Relaxed surfaces of Sc3Hf2N5 (I4/mmm)

Miller indices refer to the conventional cell with roughly a = 3.2 Å, c = 22.5 Å. A slab's termination, or an adsorbate's site, needn't be the most stable one. Unless it was free, the lattice is the bulk crystal's, which may come from another functional.

A (001) slab with OH added as an adsorbate (HHf8N20OSc12), relaxed in r2SCAN with the first 24 atoms held:
42
Lattice="6.3725 0 0 0 6.3725 0 0 0 24.0565" pbc="T T F"
Sc 0 0 6.327
Sc 3.186 0 6.327
N 1.593 1.593 6.329
N 4.779 1.593 6.329
Sc 0 3.186 6.327
Sc 3.186 3.186 6.327
N 1.593 4.779 6.329
N 4.779 4.779 6.329
N 0 0 8.489
N 3.186 0 8.489
N 0 3.186 8.489
N 3.186 3.186 8.489
Hf 1.593 1.593 8.558
Hf 4.779 1.593 8.558
Hf 1.593 4.779 8.558
Hf 4.779 4.779 8.558
Sc 0 0 10.778
Sc 3.186 0 10.778
N 1.593 1.593 10.778
N 4.779 1.593 10.778
Sc 0 3.186 10.778
Sc 3.186 3.186 10.778
N 1.593 4.779 10.778
N 4.779 4.779 10.778
N 0 0 13.039
Hf 1.578 1.578 13.031
Hf 4.795 1.578 13.031
Hf 1.578 4.795 13.031
Hf 4.795 4.795 13.031
N 3.186 0 13.079
N 0 3.186 13.079
N 3.186 3.186 13.053
N 1.613 1.613 15.19
N 4.759 1.613 15.19
Sc 3.186 3.186 15.237
N 1.613 4.759 15.191
N 4.759 4.759 15.191
Sc 3.186 0 15.262
Sc 0 3.186 15.262
Sc 0 0 15.577
O 0.002 0.002 17.485
H 6.351 6.35 18.436

A (001) slab with OH added as an adsorbate (HHf8N20OSc12), relaxed in r2SCAN with the first 24 atoms held:
42
Lattice="6.3725 0 0 0 6.3725 0 0 0 24.0565" pbc="T T F"
Sc 0 0 6.327
Sc 3.186 0 6.327
N 1.593 1.593 6.329
N 4.779 1.593 6.329
Sc 0 3.186 6.327
Sc 3.186 3.186 6.327
N 1.593 4.779 6.329
N 4.779 4.779 6.329
N 0 0 8.489
N 3.186 0 8.489
N 0 3.186 8.489
N 3.186 3.186 8.489
Hf 1.593 1.593 8.558
Hf 4.779 1.593 8.558
Hf 1.593 4.779 8.558
Hf 4.779 4.779 8.558
Sc 0 0 10.778
Sc 3.186 0 10.778
N 1.593 1.593 10.778
N 4.779 1.593 10.778
Sc 0 3.186 10.778
Sc 3.186 3.186 10.778
N 1.593 4.779 10.778
N 4.779 4.779 10.778
Hf 1.609 1.593 13.02
Hf 4.762 1.593 13.013
Hf 1.622 4.779 13.046
Hf 4.753 4.779 13.042
N 3.186 0.001 13.085
N 0.001 3.2 13.052
N 3.186 3.185 13.085
N 0.001 6.359 13.052
N 1.493 1.593 15.128
N 4.865 1.593 15.112
Sc 6.37 0.006 15.222
Sc 6.37 3.18 15.222
N 4.768 4.779 15.242
N 1.607 4.779 15.25
Sc 3.198 0.082 15.451
Sc 3.198 3.105 15.451
O 3.254 1.593 17.094
H 2.435 1.593 17.602
